Relaxed structures: P-3m1 CaMg2Sb2(0001) on R-3c Al2O3(01-12)

4 cells of CaMg2Sb2(0001) on 3 of Al2O3(01-12), with [11-20] along [2-1-10]; the film is strained by +2.1% and −4.8% in the plane and +1.1% along its normal. The learned potential PET-MAD placed the film on the substrate, for up to three pairs of terminations. DFT then relaxed up to 6 Å on each side of the interface, with the rest of the substrate held and the rest of the film rigid, and the same atoms of each slab alone.

The interface (60 Al, 12 Ca, 24 Mg, 90 O and 24 Sb atoms), relaxed in r2SCAN+rVV10:
210
Lattice="4.7491 0 0 0 15.3436 0 0 0 51.84" pbc="T T F"
O 3.141 1.017 6.713
O 3.983 3.575 6.715
O 3.141 6.132 6.713
O 3.983 8.689 6.715
O 3.141 11.246 6.713
O 3.983 13.803 6.715
Al 4.614 0.123 7.122
Al 2.51 2.68 7.122
Al 4.614 5.237 7.122
Al 2.51 7.795 7.122
Al 4.614 10.352 7.122
Al 2.51 12.909 7.122
O 0.93 1.597 7.628
O 1.445 4.154 7.628
O 0.93 6.712 7.628
O 1.445 9.268 7.628
O 0.93 11.826 7.628
O 1.445 14.383 7.628
Al 2.357 0.474 8.403
Al 0.019 3.032 8.404
Al 2.357 5.589 8.403
Al 0.019 8.146 8.404
Al 2.357 10.703 8.403
Al 0.019 13.261 8.404
O 3.11 2.291 8.852
O 4.014 4.849 8.853
O 3.11 7.406 8.852
O 4.014 9.964 8.853
O 3.11 12.521 8.852
O 4.014 15.078 8.853
O 1.638 0.562 10.129
O 0.736 3.118 10.129
O 1.638 5.676 10.129
O 0.736 8.232 10.129
O 1.638 10.791 10.129
O 0.736 13.347 10.129
Al 2.376 2.348 10.515
Al 4.748 4.905 10.516
Al 2.376 7.463 10.515
Al 4.748 10.02 10.516
Al 2.376 12.577 10.515
Al 4.748 15.134 10.516
O 3.829 1.233 11.223
O 3.295 3.791 11.223
O 3.829 6.348 11.223
O 3.295 8.905 11.223
O 3.829 11.462 11.223
O 3.295 14.02 11.223
Al 2.375 0.119 11.931
Al 0 2.676 11.931
Al 2.375 5.233 11.931
Al 0 7.79 11.931
Al 2.375 10.348 11.931
Al 0 12.905 11.931
O 1.647 1.909 12.286
O 0.727 4.466 12.286
O 1.647 7.023 12.286
O 0.727 9.58 12.286
O 1.647 12.138 12.286
O 0.727 14.695 12.286
O 3.102 0.206 13.631
O 4.022 2.763 13.631
O 3.102 5.32 13.631
O 4.022 7.878 13.631
O 3.102 10.435 13.631
O 4.022 12.992 13.631
Al 2.375 1.996 13.987
Al 0 4.553 13.987
Al 2.375 7.11 13.987
Al 0 9.668 13.987
Al 2.375 12.225 13.987
Al 0 14.782 13.987
O 0.92 0.881 14.694
O 1.454 3.438 14.694
O 0.92 5.996 14.694
O 1.454 8.553 14.694
O 0.92 11.11 14.694
O 1.454 13.667 14.694
Al 0 2.323 15.402
Al 2.375 4.881 15.402
Al 0 7.438 15.402
Al 2.375 9.995 15.402
Al 0 12.552 15.402
Al 2.375 15.11 15.402
O 3.102 1.556 15.758
O 4.022 4.114 15.758
O 3.102 6.671 15.758
O 4.022 9.228 15.758
O 3.102 11.785 15.758
O 4.022 14.343 15.758
O 0.727 2.411 17.103
O 1.647 4.968 17.103
O 0.727 7.525 17.103
O 1.647 10.082 17.103
O 0.727 12.64 17.103
O 1.647 15.197 17.103
Al 2.375 1.643 17.458
Al 0 4.201 17.458
Al 2.375 6.758 17.458
Al 0 9.315 17.458
Al 2.375 11.873 17.458
Al 0 14.43 17.458
O 3.838 0.528 18.162
O 3.29 3.082 18.157
O 3.818 5.644 18.158
O 3.286 8.201 18.162
O 3.834 10.754 18.157
O 3.306 13.316 18.157
Al 2.358 4.523 18.848
Al 0.016 12.194 18.848
Al 0.015 1.96 18.883
Al 4.725 7.092 18.882
Al 2.36 9.632 18.883
Al 2.398 14.764 18.882
O 0.715 3.758 19.232
O 1.617 6.324 19.239
O 1.66 11.43 19.232
O 0.757 13.996 19.239
O 1.661 1.192 19.279
O 0.715 8.864 19.279
O 3.056 4.59 20.52
O 4.068 12.262 20.52
O 4.039 2.052 20.574
O 3.969 7.145 20.557
O 3.084 9.723 20.574
O 3.155 14.816 20.556
Al 4.686 3.828 20.916
Al 2.294 6.454 20.935
Al 2.438 11.499 20.916
Al 0.08 14.126 20.935
Al 2.442 1.236 21.02
Al 4.681 8.909 21.019
O 1.431 2.715 21.7
O 0.821 5.248 21.672
O 0.944 10.388 21.7
O 1.555 12.919 21.672
O 1.029 0.156 21.8
O 1.346 7.827 21.8
Al 2.351 4.21 22.189
Al 0.024 11.882 22.189
Al 0.014 1.713 22.428
Al 4.585 6.698 22.428
Al 2.36 9.386 22.429
Al 2.539 14.371 22.427
O 2.942 5.902 22.624
O 4.183 13.574 22.624
O 3.315 0.713 22.712
O 3.879 3.381 22.694
O 3.808 8.383 22.711
O 3.245 11.053 22.695
Mg 2.348 7.113 24.174
Mg 0.028 14.784 24.175
Mg 3.767 3.493 24.705
Mg 3.358 11.165 24.705
Sb 1.206 1.958 25.225
Sb 1.17 9.63 25.225
Sb 4.631 6.107 25.304
Sb 2.494 13.78 25.304
Ca 3.489 0.721 27.24
Ca 3.638 8.393 27.24
Ca 1.264 4.426 27.36
Ca 1.113 12.097 27.36
Sb 3.582 3.253 29.159
Sb 1.214 7.089 29.171
Sb 3.544 10.925 29.159
Sb 1.164 14.761 29.171
Mg 1.189 2.042 30.121
Mg 3.563 5.878 30.121
Mg 1.189 9.714 30.121
Mg 3.563 13.55 30.121
Mg 3.565 3.228 32.081
Mg 1.19 7.064 32.081
Mg 3.565 10.899 32.081
Mg 1.19 14.735 32.081
Sb 1.188 2.002 33.034
Sb 3.563 5.838 33.034
Sb 1.188 9.674 33.034
Sb 3.563 13.51 33.034
Ca 3.563 0.718 34.911
Ca 1.189 4.554 34.911
Ca 3.563 8.39 34.911
Ca 1.189 12.226 34.911
Sb 3.563 3.267 36.785
Sb 1.189 7.103 36.785
Sb 3.563 10.939 36.785
Sb 1.189 14.774 36.785
Mg 1.189 2.042 37.74
Mg 3.563 5.878 37.74
Mg 1.189 9.714 37.74
Mg 3.563 13.55 37.74
Mg 3.565 3.228 39.7
Mg 1.19 7.064 39.7
Mg 3.565 10.899 39.7
Mg 1.19 14.735 39.7
Sb 1.188 2.002 40.654
Sb 3.563 5.838 40.654
Sb 1.188 9.674 40.654
Sb 3.563 13.51 40.654
Ca 3.566 0.743 42.502
Ca 1.192 4.578 42.502
Ca 3.566 8.414 42.502
Ca 1.192 12.25 42.502
Sb 3.56 3.279 44.479
Sb 1.186 7.115 44.479
Sb 3.56 10.95 44.479
Sb 1.186 14.786 44.479
Mg 1.183 2.064 45.12
Mg 3.558 5.9 45.12
Mg 1.183 9.736 45.12
Mg 3.558 13.571 45.12

The strained slab of P-3m1 CaMg2Sb2(0001) alone (12 Ca, 24 Mg and 24 Sb atoms), relaxed in r2SCAN+rVV10:
60
Lattice="4.7491 0 0 0 15.3436 0 0 0 33.6" pbc="T T F"
Mg 3.563 3.188 6.59
Mg 1.188 7.025 6.592
Mg 3.562 10.861 6.59
Mg 1.188 14.696 6.591
Sb 1.19 1.975 7.233
Sb 3.565 5.811 7.236
Sb 1.189 9.648 7.234
Sb 3.564 13.483 7.237
Ca 3.565 0.667 9.211
Ca 1.191 4.502 9.211
Ca 3.567 8.339 9.211
Ca 1.191 12.174 9.211
Sb 3.565 3.244 11.063
Sb 1.191 7.08 11.063
Sb 3.566 10.916 11.063
Sb 1.191 14.753 11.063
Mg 1.193 2.03 12.011
Mg 3.567 5.865 12.011
Mg 1.193 9.701 12.011
Mg 3.567 13.537 12.011
Mg 3.569 3.215 13.97
Mg 1.194 7.051 13.97
Mg 3.569 10.886 13.97
Mg 1.194 14.722 13.97
Sb 1.192 1.989 14.924
Sb 3.567 5.825 14.924
Sb 1.192 9.661 14.924
Sb 3.567 13.497 14.924
Ca 3.567 0.705 16.8
Ca 1.193 4.541 16.8
Ca 3.567 8.377 16.8
Ca 1.193 12.213 16.8
Sb 3.567 3.254 18.675
Sb 1.193 7.09 18.675
Sb 3.567 10.926 18.675
Sb 1.193 14.761 18.675
Mg 1.193 2.03 19.63
Mg 3.567 5.865 19.63
Mg 1.193 9.701 19.63
Mg 3.567 13.537 19.63
Mg 3.569 3.215 21.59
Mg 1.194 7.051 21.59
Mg 3.569 10.886 21.59
Mg 1.194 14.722 21.59
Sb 1.192 1.989 22.543
Sb 3.567 5.825 22.543
Sb 1.192 9.661 22.543
Sb 3.567 13.497 22.543
Ca 3.57 0.73 24.392
Ca 1.196 4.565 24.392
Ca 3.57 8.401 24.392
Ca 1.196 12.237 24.392
Sb 3.564 3.266 26.369
Sb 1.19 7.102 26.369
Sb 3.564 10.937 26.369
Sb 1.19 14.773 26.369
Mg 1.187 2.051 27.01
Mg 3.562 5.887 27.01
Mg 1.187 9.723 27.01
Mg 3.562 13.558 27.01
